Relaxed structures from a DFT study of these cases:
- an O vacancy with added N near the interface of amorphous HfO2 on amorphous InGa3Zn2O8
- an O vacancy near the interface of amorphous HfO2 on amorphous InGa3Zn2O8

They can include metastable forms and reference structures, such as a clean host or a free molecule. Learned potentials proposed many of the starting structures, and made any amorphous part.

A periodic cell (Ga30Hf40In10NO159Zn20, charge -1), relaxed in r2SCAN:
260
Lattice="11 0 0 0 11 0 0 0 25.96" pbc="T T T"
O 6.258 8.469 0.029
O 0.701 1.258 0.264
Ga 1.825 9.29 0.503
O 4.365 0.011 0.646
Ga 0.793 4.47 0.708
O 4.505 5.749 0.745
O 0.755 7.825 0.671
In 9.388 2.365 0.915
O 3.49 8.461 0.92
Zn 4.557 1.986 0.954
O 10.286 5.695 0.984
Zn 6.864 0.748 1.521
O 7.76 9.816 1.557
O 7.253 5.971 1.705
Zn 7.06 7.967 1.789
In 9.849 9.868 1.846
O 1.836 5.501 1.902
O 1.069 10.263 1.909
Zn 5.682 4.679 2.048
Ga 1.113 1.283 2.089
Ga 4.471 9.754 2.067
O 3.005 1.975 2.175
O 5.95 2.726 2.192
O 0.619 3.212 2.257
Ga 0.387 6.857 2.311
O 10.025 0.944 2.393
O 9.521 7.764 2.358
O 8.745 3.626 2.495
Ga 8.929 5.487 2.545
In 3.392 6.799 2.492
Zn 2.78 3.788 2.809
O 5.205 8.058 2.871
O 5.743 0.064 2.967
O 1.634 7.881 3.219
O 4.282 4.962 3.438
O 3.372 10.118 3.501
Zn 3.947 1.002 3.648
Zn 7.361 2.826 3.556
O 10.576 5.719 3.615
Ga 1.522 9.693 3.744
Ga 0.304 4.085 3.906
O 1.237 0.769 4.071
O 10.284 9.719 4.102
O 8.142 6.089 4.231
Ga 6.796 10.62 4.391
In 10.132 0.841 4.523
In 9.124 7.949 4.462
O 7.135 8.855 4.635
O 1.993 4.178 4.664
Ga 5.459 7.882 4.705
O 8.034 1 4.811
O 3.437 6.926 4.905
O 10.332 2.976 5.01
O 6.643 3.555 5.14
Ga 3.52 5.096 5.21
O 3.755 1.903 5.286
Ga 7.233 5.209 5.523
O 1.653 9.39 5.629
O 5.877 6.423 5.713
O 5.951 0.195 5.932
In 1.944 1.26 6.026
Ga 2.763 8.07 6.145
Zn 5.079 2.912 6.166
O 4.601 8.702 6.342
O 9.765 7.898 6.443
O 10.85 0.376 6.578
Zn 10.993 9.368 6.634
Ga 7.482 1.122 6.688
Ga 10.488 3.414 6.783
O 4.111 4.528 6.875
Ga 4.782 10.405 7.078
O 1.097 2.681 7.319
O 7.954 5.21 7.252
O 10.556 5.156 7.295
O 3.084 0.043 7.415
Zn 5.668 7.24 7.41
O 9.105 2.338 7.522
O 6.333 2.3 7.552
Ga 9.138 6.628 7.61
O 2.065 7.438 7.725
O 8.339 10.773 7.733
Ga 9.934 0.661 8.201
O 7.421 7.664 8.21
Zn 0.953 5.894 8.273
In 7.703 3.607 8.64
O 0.419 9.826 8.648
O 5.802 10.415 8.596
Ga 4.226 4.665 8.797
Ga 7.464 9.441 8.825
O 4.569 6.66 8.892
Ga 2.221 10.341 8.892
Zn 1.792 2.662 9.03
Zn 5.488 1.517 9.16
O 3.796 2.864 9.162
O 10.22 6.916 9.2
Ga 2.873 7.396 9.46
O 6.037 4.623 9.591
O 2.39 5.469 9.604
O 3.48 9.183 9.589
O 1.97 0.779 9.973
O 9.923 1.027 10.03
Ga 10.735 8.707 9.995
O 7.197 2.05 10.058
O 8.956 9.353 10.102
In 6.344 6.653 10.184
O 8.876 4.168 10.415
O 6.441 8.841 10.468
O 1.351 7.846 10.598
Ga 9.573 5.876 10.658
Ga 4.886 9.893 10.681
O 4.872 0.714 10.785
O 1.14 3.151 10.76
Ga 8.316 0.938 11.004
Zn 0.505 0.457 11.137
In 3.339 1.999 11.211
O 8.172 6.872 11.165
Ga 1.853 4.811 11.418
Zn 7.215 3.481 11.516
O 3.552 4.033 11.689
O 10.984 5.335 11.679
Ga 7.97 8.815 11.668
O 0.084 9.616 11.841
O 5.095 6.701 11.863
In 10.269 3.151 12.006
O 7.707 10.684 12.199
O 4.548 9.392 12.401
O 8.342 2.114 12.485
Ga 4.743 5.08 12.521
Ga 1.141 8.053 12.486
O 10.975 1.298 12.808
O 2.114 6.331 12.814
O 2.809 0.943 12.922
O 6.237 4.123 12.958
Zn 5.711 8.069 13.202
O 1.283 3.731 13.33
O 10.596 7.426 13.399
O 7.614 8.247 13.361
Zn 10.366 10.417 13.456
Zn 3.47 10.23 13.641
O 9.703 4.207 13.79
Hf 0.242 5.534 13.864
O 2.116 8.633 14.042
Hf 7.403 0.807 14.079
Hf 1.556 1.947 14.097
O 4.295 5.253 14.364
Zn 8.925 7.472 14.542
O 5.714 2.021 14.688
Hf 3.174 6.934 14.706
O 8.916 10.682 14.723
Hf 5.726 4.014 15.034
O 4.912 7.954 14.965
O 0.524 10.8 15.04
O 8.453 2.14 15.321
O 6.124 10.617 15.272
O 1.646 5.686 15.36
O 3.018 2.451 15.491
O 3.301 10.585 15.531
O 7.308 5.071 15.565
O 10.052 5.966 15.596
O 0.383 2.198 15.745
Hf 9.115 4.1 15.789
Hf 9.927 0.853 16.104
Hf 4.593 1.002 16.117
O 7.933 7.909 16.147
Hf 1.552 9.465 16.148
Hf 6.144 8.869 16.445
O 2.688 7.683 16.592
O 10.977 8.118 16.693
O 5.393 3.911 17.011
O 10.932 4.125 17.038
Hf 1.806 2.996 17.148
Hf 0.667 6.216 17.083
O 5.448 7.17 17.537
O 10.089 10.383 17.492
O 5.926 1.188 17.622
O 8.407 4.263 17.687
Hf 9.113 8.493 17.747
Hf 6.818 5.618 17.8
O 9.483 1.825 17.879
O 3.473 1.879 17.887
O 4.919 9.693 17.943
O 7.468 9.691 17.926
O 2.12 10.116 17.875
O 2.16 4.833 18.006
Hf 3.653 8.071 18.439
O 1.01 1.784 18.538
O 8.203 6.839 18.666
Hf 5.257 2.831 18.812
Hf 10.018 3.637 18.886
O 10.709 5.763 18.886
O 1.618 7.506 18.968
Hf 10.033 0.406 19.256
Hf 2.643 0.501 19.318
Hf 6.383 10.932 19.256
O 6.025 4.773 19.401
O 10.102 8.436 19.541
O 3.804 6.466 19.69
O 6.894 2.087 19.803
Hf 1.739 5.619 19.925
O 4.598 0.924 19.985
O 3.212 9.418 20.075
O 8.339 10.797 20.145
O 8.795 4.505 20.222
O 0.744 10.783 20.162
O 0.682 3.897 20.296
O 4.164 3.436 20.439
Hf 9.423 6.474 20.438
O 9.814 2.075 20.462
Hf 0.933 8.764 20.529
O 6.117 9.745 20.971
O 2.32 1.63 21.101
Hf 4.7 5.316 21.196
Hf 7.59 3.243 21.315
O 0.368 6.77 21.253
O 8.033 7.677 21.304
Hf 0.51 2.287 21.529
O 2.614 5.557 21.741
Hf 8.107 9.608 21.844
Hf 4.322 9.021 21.857
O 10.276 9.46 21.935
Hf 4.16 2.009 22.008
O 6.587 4.873 21.984
O 5.281 7.164 22.023
O 2.254 8.393 22.127
O 9.064 5.654 22.419
O 6.162 2.115 22.474
O 4.106 10.942 22.479
O 4.183 3.981 22.925
Hf 7.238 6.653 22.943
O 8.615 2.813 22.993
O 0.399 3.47 23.106
Hf 1.577 6.708 23.095
O 0.443 0.911 23.203
O 7.277 8.656 23.53
O 8.711 10.724 23.518
Hf 10.693 10.127 23.766
Hf 9.62 4.411 23.933
O 0.319 8.185 23.947
O 3.159 1.721 24.015
O 4.287 8.899 23.986
Hf 7.009 2.161 24.414
O 0.205 5.76 24.368
O 3.1 6.365 24.4
O 6.028 0.213 24.518
O 5.808 5.959 24.492
Hf 3.927 10.847 24.523
Hf 1.248 2.206 24.634
O 8.521 6.428 24.721
Hf 4.051 4.495 24.814
O 1.948 10.208 24.905
O 8.023 3.827 25.197
Hf 7.542 9.985 25.198
Hf 4.654 7.46 25.343
O 5.343 2.993 25.384
Hf 10.259 7.261 25.398
O 10.631 3.426 25.55
O 2.28 3.814 25.587
O 9.639 9.349 25.559
Zn 7.202 5.441 25.822
N 7.981 1.075 25.956

A periodic cell (Ga30Hf40In10NO159Zn20, charge +1), relaxed in r2SCAN:
260
Lattice="11 0 0 0 11 0 0 0 25.96" pbc="T T T"
Ga 0.91 4.851 0.212
O 1.2 1.21 0.307
O 5.813 8.841 0.294
O 4.232 0.084 0.543
Ga 1.658 9.232 0.49
O 0.57 7.763 0.625
O 4.439 5.758 0.72
O 10.118 5.598 0.797
O 3.312 8.432 0.86
Zn 4.765 1.919 0.982
In 9.585 2.827 1.257
O 7.826 9.656 1.492
Zn 7.24 0.617 1.665
Zn 7.048 7.868 1.658
O 1.746 5.456 1.76
O 7.206 5.91 1.75
Ga 4.607 9.698 1.844
In 9.835 9.794 1.858
O 0.934 10.252 1.89
Zn 5.673 4.676 2.048
Ga 1.454 1.299 2.113
O 6.083 2.757 2.119
O 9.202 0.97 2.179
O 3.181 2.072 2.234
Ga 0.317 6.811 2.307
O 0.47 2.929 2.38
In 3.342 6.803 2.48
O 9.507 7.631 2.498
Zn 2.746 3.872 2.719
Ga 8.847 5.623 2.735
O 8.695 3.773 2.809
O 5.145 8.009 2.845
O 5.804 0.032 2.897
O 1.594 7.877 3.119
O 3.397 10.157 3.25
O 4.249 5.008 3.393
Zn 7.273 2.779 3.647
O 10.606 5.626 3.57
Zn 4.07 0.96 3.66
Ga 1.627 9.687 3.654
Ga 0.287 3.998 3.918
O 1.165 0.696 3.979
O 10.017 9.829 4.024
In 10.034 0.891 4.406
O 8.132 6.152 4.409
Ga 6.739 10.632 4.423
In 9 8.057 4.549
O 2.001 4.161 4.582
Ga 5.375 7.866 4.676
O 7.021 8.867 4.692
O 7.956 1.044 4.844
O 3.335 6.922 4.88
O 10.336 2.913 5.052
O 6.487 3.585 5.162
Ga 3.507 5.099 5.19
O 3.687 1.819 5.285
O 1.607 9.373 5.521
Ga 7.129 5.207 5.583
O 5.748 6.405 5.712
O 5.879 0.227 5.936
In 1.85 1.222 5.992
Ga 2.701 8.064 6.141
Zn 4.965 2.868 6.212
O 4.523 8.713 6.31
O 10.795 0.368 6.513
O 9.759 7.93 6.471
Zn 10.993 9.387 6.631
Ga 7.433 1.133 6.716
Ga 10.447 3.395 6.818
O 4.014 4.505 6.872
Ga 4.715 10.408 7.071
O 1.053 2.644 7.325
O 7.905 5.214 7.283
O 10.524 5.151 7.275
O 3 0.006 7.386
Zn 5.619 7.287 7.393
O 9.059 2.33 7.54
O 6.284 2.309 7.57
Ga 9.116 6.621 7.595
O 1.997 7.468 7.722
O 8.302 10.774 7.728
Ga 9.915 0.645 8.177
O 7.379 7.674 8.186
Zn 0.917 5.89 8.268
O 0.375 9.855 8.637
O 5.753 10.411 8.579
In 7.664 3.609 8.657
Ga 4.193 4.67 8.791
Ga 7.43 9.445 8.809
O 4.534 6.665 8.871
Ga 2.185 10.342 8.897
Zn 1.777 2.655 9.021
Zn 5.466 1.51 9.172
O 3.773 2.864 9.16
O 10.193 6.909 9.19
Ga 2.84 7.398 9.447
O 6 4.628 9.604
O 2.361 5.476 9.597
O 3.447 9.18 9.574
O 1.957 0.777 9.983
O 9.903 1.03 10.013
Ga 10.704 8.703 9.973
O 7.171 2.057 10.078
O 8.935 9.358 10.087
In 6.325 6.662 10.154
O 8.861 4.17 10.425
O 6.421 8.854 10.456
O 1.314 7.854 10.586
Ga 9.552 5.881 10.656
Ga 4.853 9.889 10.657
O 4.857 0.707 10.794
O 1.127 3.156 10.753
Ga 8.309 0.947 10.997
Zn 0.471 0.46 11.118
In 3.327 2.002 11.198
O 8.149 6.881 11.155
Ga 1.844 4.81 11.408
Zn 7.215 3.489 11.52
Ga 7.95 8.829 11.645
O 3.549 4.034 11.69
O 10.962 5.336 11.687
O 5.084 6.694 11.845
O 0.071 9.623 11.851
In 10.26 3.166 12.002
O 7.714 10.698 12.205
O 4.491 9.357 12.366
O 8.347 2.123 12.494
Ga 4.753 5.072 12.504
Ga 1.13 8.067 12.474
O 10.98 1.313 12.803
O 2.109 6.348 12.805
O 2.827 0.964 12.932
O 6.275 4.164 12.975
Zn 5.689 8.069 13.16
O 1.29 3.75 13.309
O 7.583 8.271 13.337
O 10.593 7.421 13.404
Zn 10.385 10.442 13.457
Zn 3.467 10.243 13.608
O 9.711 4.202 13.839
Hf 0.247 5.531 13.86
Hf 7.435 0.822 14.069
Hf 1.554 1.966 14.074
O 2.106 8.636 14.053
O 4.323 5.248 14.365
Zn 8.93 7.5 14.458
O 5.742 2.048 14.686
Hf 3.188 6.925 14.672
O 8.948 10.704 14.734
O 4.922 7.954 14.949
Hf 5.78 4.035 15.016
O 0.566 10.847 15.046
O 6.135 10.628 15.243
O 1.683 5.655 15.337
O 8.466 2.161 15.35
O 3.026 2.434 15.489
O 3.348 10.567 15.516
O 7.359 5.07 15.641
O 10.108 5.957 15.636
O 0.379 2.258 15.722
Hf 9.179 4.098 15.841
Hf 9.958 0.892 16.097
Hf 4.614 1.007 16.08
O 7.962 7.939 16.067
Hf 1.602 9.483 16.106
Hf 6.162 8.872 16.383
O 2.704 7.65 16.582
O 0.03 8.143 16.64
O 5.44 3.954 17.033
Hf 0.742 6.239 17.035
Hf 1.838 3.001 17.135
O 10.973 4.109 17.094
O 5.491 7.163 17.523
O 10.15 10.415 17.476
O 5.954 1.181 17.594
Hf 9.159 8.558 17.601
O 8.47 4.307 17.802
Hf 6.812 5.59 17.774
O 7.521 9.741 17.835
O 9.529 1.846 17.903
O 3.521 1.878 17.875
O 4.972 9.672 17.939
O 2.206 10.059 17.875
O 2.217 4.838 17.981
Hf 3.687 8.067 18.415
O 1.069 1.761 18.523
O 8.23 6.912 18.585
Hf 5.301 2.803 18.781
O 10.792 5.761 18.845
Hf 10.074 3.652 18.929
O 1.659 7.512 18.974
Hf 6.418 10.891 19.2
Hf 10.055 0.401 19.254
Hf 2.69 0.488 19.273
O 10.138 8.488 19.442
O 6.145 4.718 19.456
O 3.845 6.419 19.648
O 6.956 2.084 19.765
Hf 1.781 5.612 19.888
O 4.658 0.889 19.98
O 3.252 9.399 20.101
O 0.795 10.801 20.129
O 8.359 10.763 20.139
Hf 9.488 6.626 20.181
O 0.771 3.858 20.269
O 4.193 3.401 20.406
O 9.84 2.08 20.48
O 8.997 4.633 20.488
Hf 0.989 8.79 20.514
O 6.173 9.618 20.873
O 2.391 1.556 21.117
Hf 4.713 5.264 21.148
Hf 7.605 3.286 21.233
O 0.356 6.763 21.23
Hf 0.584 2.247 21.498
O 8.256 7.523 21.509
O 2.635 5.561 21.718
Hf 4.389 9.037 21.846
Hf 8.157 9.543 21.802
O 10.334 9.489 21.822
Hf 4.222 1.964 21.987
O 6.654 4.914 21.998
O 5.226 7.119 22.003
O 2.243 8.432 22.157
O 6.233 2.148 22.433
O 4.335 10.928 22.551
O 4.255 3.975 22.889
O 8.599 2.927 22.996
Hf 1.588 6.721 23.048
Hf 7.036 6.694 22.971
O 0.464 3.457 23.062
O 0.445 0.916 23.219
O 7.008 8.687 23.431
O 8.732 10.52 23.492
Hf 10.757 10.063 23.708
O 8.808 5.91 23.848
O 0.13 8.043 23.821
O 3.224 1.653 23.944
O 4.251 8.869 23.972
Hf 9.784 4.173 24.054
Hf 6.999 2.289 24.36
O 3.125 6.389 24.355
O 0.376 5.663 24.503
O 6.248 0.293 24.64
Hf 1.379 2.146 24.636
O 5.903 6.02 24.604
Hf 3.781 10.754 24.561
Hf 4.128 4.535 24.779
O 1.84 10.061 24.807
Hf 7.651 9.626 25.204
O 5.4 3.051 25.338
Hf 10.061 7.23 25.336
O 2.372 3.841 25.439
Hf 4.571 7.476 25.407
O 8.223 3.65 25.473
O 10.802 3.276 25.587
O 9.815 9.521 25.553
N 7.313 0.731 25.668
O 8.1 7.561 25.675
Zn 7.5 5.531 25.81

A periodic cell (Ga30Hf40In10NO159Zn20, charge +1), relaxed in r2SCAN:
260
Lattice="11 0 0 0 11 0 0 0 25.96" pbc="T T T"
O 5.237 3.535 0.051
O 6.16 8.504 0.143
Ga 0.817 4.914 0.18
O 0.66 1.426 0.462
O 4.28 0.016 0.61
Ga 1.696 9.355 0.584
O 4.36 5.971 0.732
O 0.25 8.209 0.892
O 3.346 8.545 0.886
Zn 4.848 1.878 0.962
O 10.257 5.867 0.95
In 9.927 2.604 1.32
O 7.85 9.908 1.36
O 7.117 5.715 1.582
O 1.756 5.539 1.696
Zn 7.187 0.761 1.768
Zn 6.98 7.781 1.799
In 9.821 9.748 1.907
Zn 5.625 4.42 1.979
O 1.017 10.406 1.969
Ga 4.458 9.75 2.059
Ga 1.472 1.292 2.2
O 3.189 2.028 2.209
O 6.208 2.46 2.344
Ga 0.427 6.783 2.291
O 9.293 0.916 2.376
O 8.896 7.665 2.392
O 0.644 3.065 2.523
In 3.411 6.775 2.468
O 8.857 3.761 2.635
Ga 8.78 5.629 2.564
Zn 2.641 3.841 2.746
O 5.187 8.047 2.861
O 5.771 10.908 2.984
O 1.657 7.894 3.099
O 4.245 4.897 3.354
O 3.331 10.2 3.455
O 10.529 5.832 3.61
Zn 4.157 1.035 3.692
Zn 7.542 2.825 3.704
Ga 1.534 9.678 3.748
Ga 0.192 4.153 4.009
O 10.21 9.635 4.006
O 1.142 0.735 4.091
O 8.061 6.02 4.312
In 10.061 0.799 4.506
In 8.998 7.9 4.534
Ga 6.733 10.571 4.497
O 1.927 4.335 4.617
Ga 5.392 7.822 4.718
O 3.437 6.918 4.842
O 7.048 8.81 4.769
O 8.008 0.917 4.927
O 10.238 2.97 5.052
O 6.611 3.486 5.203
Ga 3.536 5.07 5.179
O 3.671 1.95 5.26
Ga 7.155 5.147 5.602
O 1.595 9.295 5.589
O 5.786 6.354 5.739
O 5.848 0.226 5.97
In 1.903 1.226 6.031
Ga 2.738 8.011 6.142
Zn 5.026 2.854 6.222
O 4.55 8.665 6.356
O 10.797 0.312 6.549
O 9.733 7.87 6.466
Zn 10.987 9.308 6.682
Ga 7.438 1.092 6.766
Ga 10.423 3.37 6.836
O 4.057 4.496 6.867
Ga 4.733 10.355 7.119
O 1.04 2.624 7.326
O 10.526 5.124 7.298
O 7.921 5.177 7.303
Zn 5.651 7.224 7.424
O 3.022 10.988 7.391
O 6.293 2.278 7.606
O 9.062 2.286 7.57
Ga 9.114 6.592 7.639
O 2.03 7.401 7.716
O 8.303 10.73 7.772
Ga 9.917 0.601 8.207
O 7.399 7.63 8.226
Zn 0.93 5.847 8.281
O 5.773 10.374 8.616
In 7.674 3.579 8.687
O 0.386 9.806 8.653
Ga 4.203 4.642 8.8
O 4.55 6.633 8.898
Ga 7.445 9.4 8.855
Ga 2.193 10.313 8.901
Zn 1.776 2.638 9.023
Zn 5.47 1.488 9.2
O 3.771 2.838 9.155
O 10.208 6.885 9.213
Ga 2.854 7.366 9.452
O 6.007 4.597 9.615
O 2.374 5.438 9.601
O 3.464 9.155 9.565
O 1.956 0.755 9.97
O 9.912 0.994 10.034
Ga 10.722 8.674 10.011
O 7.177 2.027 10.102
O 8.95 9.318 10.124
In 6.332 6.621 10.194
O 8.874 4.143 10.444
O 6.432 8.812 10.488
O 1.345 7.824 10.595
Ga 9.566 5.856 10.681
Ga 4.864 9.856 10.675
O 4.849 0.676 10.805
O 1.143 3.123 10.763
Ga 8.315 0.911 11.015
Zn 0.492 0.437 11.134
In 3.323 1.977 11.203
O 8.159 6.844 11.186
Ga 1.86 4.783 11.416
Zn 7.222 3.457 11.551
O 3.562 4.007 11.691
O 10.993 5.315 11.683
Ga 7.964 8.788 11.685
O 0.1 9.597 11.85
O 5.087 6.673 11.874
In 10.271 3.138 12.001
O 7.706 10.662 12.214
O 4.506 9.332 12.386
O 8.353 2.089 12.504
Ga 4.746 5.051 12.529
Ga 1.158 8.037 12.485
O 10.977 1.286 12.808
O 2.132 6.32 12.817
O 2.817 0.918 12.921
O 6.272 4.145 12.989
Zn 5.707 8.046 13.188
O 1.304 3.723 13.318
O 10.608 7.404 13.392
O 7.607 8.232 13.381
Zn 10.389 10.393 13.46
Zn 3.455 10.204 13.621
O 9.725 4.197 13.799
Hf 0.273 5.519 13.859
Hf 7.435 0.796 14.074
Hf 1.557 1.93 14.07
O 2.115 8.613 14.063
O 4.321 5.234 14.383
Zn 8.945 7.443 14.512
O 5.75 2.031 14.691
Hf 3.202 6.924 14.701
O 8.945 10.668 14.724
Hf 5.776 4.022 15.037
O 4.947 7.932 14.977
O 0.574 10.812 15.033
O 8.48 2.133 15.324
O 6.137 10.606 15.259
O 1.693 5.662 15.36
O 3.047 2.427 15.457
O 3.333 10.546 15.527
O 7.365 5.059 15.616
O 10.1 5.954 15.605
O 0.398 2.224 15.726
Hf 9.177 4.072 15.794
Hf 9.965 0.852 16.083
Hf 4.604 0.986 16.063
O 7.982 7.898 16.136
Hf 1.587 9.476 16.154
Hf 6.195 8.852 16.407
O 2.735 7.678 16.604
O 0.026 8.111 16.693
O 5.435 3.973 17.048
O 10.998 4.136 17.037
Hf 1.859 3.02 17.095
Hf 0.715 6.218 17.061
O 10.167 10.376 17.463
O 5.915 1.178 17.584
O 5.527 7.144 17.553
O 8.498 4.254 17.72
Hf 9.163 8.503 17.706
Hf 6.902 5.582 17.797
O 9.544 1.814 17.854
O 3.502 1.898 17.857
O 7.526 9.717 17.884
O 2.15 10.148 17.894
O 2.219 4.83 18.011
O 4.982 9.656 17.953
Hf 3.75 8.031 18.423
O 1.076 1.851 18.529
O 8.283 6.85 18.655
Hf 5.254 2.82 18.77
Hf 10.137 3.631 18.872
O 10.809 5.783 18.899
O 1.713 7.511 18.97
Hf 10.052 0.38 19.235
Hf 6.393 10.93 19.186
Hf 2.638 0.559 19.295
O 6.247 4.657 19.48
O 10.165 8.49 19.534
O 6.917 2.065 19.7
O 3.884 6.399 19.672
Hf 1.8 5.611 19.906
O 4.589 0.946 19.978
O 3.253 9.393 20.089
O 8.339 10.8 20.118
O 8.952 4.568 20.238
O 0.772 10.797 20.177
O 9.93 2.063 20.358
O 4.222 3.476 20.446
O 0.747 3.921 20.359
Hf 9.485 6.563 20.418
Hf 1.042 8.781 20.449
Hf 7.509 3.441 21.034
O 6.109 9.796 20.96
O 2.325 1.651 21.166
O 0.431 6.841 21.241
Hf 4.693 5.357 21.259
O 8.012 7.724 21.28
Hf 0.501 2.322 21.564
O 2.655 5.611 21.769
Hf 8.05 9.644 21.798
Hf 4.34 9.099 21.875
Hf 4.17 2.042 22.004
O 6.605 4.967 22.017
O 5.257 7.238 22.038
O 10.169 9.52 21.996
O 2.241 8.505 22.172
O 6.262 2.162 22.347
O 9.148 5.819 22.443
O 4.2 0.023 22.571
O 8.84 2.915 22.575
O 4.254 3.938 22.967
Hf 7.23 6.699 22.958
Hf 1.585 6.809 23.064
O 0.466 3.535 23.161
O 0.353 0.989 23.285
O 8.546 0.044 23.478
O 7.248 8.717 23.521
Hf 7.523 1.836 23.84
Hf 9.627 4.399 23.795
Hf 10.674 10.144 23.758
O 0.321 8.209 24.014
O 4.227 8.985 24.016
O 3.12 1.758 24.095
O 3.041 6.43 24.398
O 0.253 5.813 24.49
O 5.769 6.018 24.486
O 6.018 0.369 24.561
Hf 3.742 10.862 24.593
Hf 1.225 2.24 24.701
Hf 4.041 4.573 24.835
O 8.435 6.325 24.756
O 8.038 3.562 24.862
O 1.762 10.305 24.956
O 9.46 9.37 25.299
Hf 7.44 9.881 25.267
Hf 10.082 7.315 25.361
Hf 4.594 7.487 25.357
O 2.239 3.894 25.47
O 10.589 3.535 25.552
N 6.952 0.921 25.667
Zn 7.084 5.034 25.718
